Relaxed surfaces of CaRhO3 (Cmcm)

Miller indices refer to the conventional cell with roughly a = 3.1 Å, b = 9.8 Å, c = 7.3 Å. A slab's termination, or an adsorbate's site, needn't be the most stable one. Unless it was free, the lattice is the bulk crystal's, which may come from another functional.

A (130) slab (8 Ca, 24 O and 8 Rh atoms, net moment 8 μB), relaxed in r2SCAN:
40
Lattice="6.7584 0 0 0 7.2882 0 0 0 22.89" pbc="T T F"
O 4.12 1.822 7.496
Ca 1.752 1.822 7.603
O 6.53 0.386 7.869
O 6.53 3.258 7.869
Rh 4.649 0.055 8.123
Rh 4.649 3.589 8.123
O 2.648 3.962 8.332
O 2.648 6.971 8.332
Ca 0.791 5.466 8.45
O 5.199 5.466 8.536
O 1.948 1.822 9.82
Ca 6.407 1.822 9.809
O 4.449 0.358 10.053
O 4.449 3.286 10.053
Rh 2.471 3.651 10.323
Rh 2.471 7.282 10.323
O 0.523 4.032 10.578
O 0.523 6.901 10.578
O 3.047 5.466 10.79
Ca 5.376 5.466 10.811
Ca 4.184 1.822 12.079
O 6.513 1.822 12.1
O 2.279 0.388 12.312
O 2.279 3.256 12.312
Rh 0.331 0.007 12.567
Rh 0.331 3.638 12.567
O 5.112 4.002 12.837
O 5.112 6.93 12.837
O 0.854 5.466 13.07
Ca 3.153 5.466 13.08
Ca 2.011 1.822 14.44
O 4.362 1.822 14.354
O 0.154 0.318 14.558
O 0.154 3.326 14.558
Rh 4.911 3.699 14.767
Rh 4.911 7.233 14.767
O 3.03 4.03 15.021
O 3.03 6.902 15.021
Ca 1.05 5.466 15.287
O 5.44 5.466 15.394

A (130) slab with H added as an adsorbate (8 Ca, 1 H, 24 O and 8 Rh atoms, net moment 7 μB), relaxed in r2SCAN with the first 20 atoms held:
41
Lattice="6.7584 0 0 0 7.2882 0 0 0 22.89" pbc="T T F"
O 4.12 1.822 6.246
Ca 1.752 1.822 6.353
O 6.53 0.386 6.619
O 6.53 3.258 6.619
Rh 4.649 0.055 6.873
Rh 4.649 3.589 6.873
O 2.648 3.962 7.082
O 2.648 6.971 7.082
Ca 0.791 5.466 7.2
O 5.199 5.466 7.286
O 1.948 1.822 8.57
Ca 6.407 1.822 8.559
O 4.449 0.358 8.803
O 4.449 3.286 8.803
Rh 2.471 3.651 9.073
Rh 2.471 7.282 9.073
O 0.523 4.032 9.328
O 0.523 6.901 9.328
O 3.047 5.466 9.54
Ca 5.376 5.466 9.561
Ca 4.17 1.828 10.83
O 6.5 1.825 10.843
O 2.298 0.373 11.082
O 2.269 3.264 11.071
Rh 0.341 0.013 11.293
Rh 0.307 3.642 11.311
O 5.083 4.008 11.598
O 5.108 6.94 11.593
O 0.847 5.47 11.811
Ca 3.137 5.461 11.822
O 4.31 1.84 13.141
Ca 1.969 1.928 13.164
O 0.201 0.336 13.285
O 0.1 3.324 13.305
Rh 5.02 0.023 13.504
Rh 4.866 3.713 13.539
O 2.953 4.06 13.83
O 3.009 6.839 13.919
Ca 0.897 5.394 14.01
O 5.385 5.509 14.189
H 3.275 6.041 14.414

A (130) slab with CH3 added as an adsorbate (1 C, 8 Ca, 3 H, 24 O and 8 Rh atoms, net moment 7 μB), relaxed in r2SCAN with the first 20 atoms held:
44
Lattice="6.7584 0 0 0 7.2882 0 0 0 22.89" pbc="T T F"
O 4.12 1.822 6.246
Ca 1.752 1.822 6.353
O 6.53 0.386 6.619
O 6.53 3.258 6.619
Rh 4.649 0.055 6.873
Rh 4.649 3.589 6.873
O 2.648 3.962 7.082
O 2.648 6.971 7.082
Ca 0.791 5.466 7.2
O 5.199 5.466 7.286
O 1.948 1.822 8.57
Ca 6.407 1.822 8.559
O 4.449 0.358 8.803
O 4.449 3.286 8.803
Rh 2.471 3.651 9.073
Rh 2.471 7.282 9.073
O 0.523 4.032 9.328
O 0.523 6.901 9.328
O 3.047 5.466 9.54
Ca 5.376 5.466 9.561
Ca 4.177 1.822 10.823
O 6.502 1.819 10.843
O 2.296 0.367 11.085
O 2.273 3.263 11.064
Rh 0.335 0.004 11.296
Rh 0.307 3.639 11.304
O 5.082 4.005 11.582
O 5.092 6.939 11.589
O 0.854 5.463 11.807
Ca 3.146 5.463 11.838
O 4.327 1.845 13.135
Ca 1.973 1.93 13.099
O 0.197 0.309 13.291
O 0.097 3.313 13.299
Rh 5.019 0.017 13.512
Rh 4.864 3.715 13.522
O 2.95 4.043 13.79
O 2.955 6.997 13.893
Ca 0.924 5.346 14
O 5.386 5.495 14.163
C 2.947 6.885 15.289
H 3.213 5.871 15.619
H 1.957 7.166 15.699
H 3.657 0.295 15.768
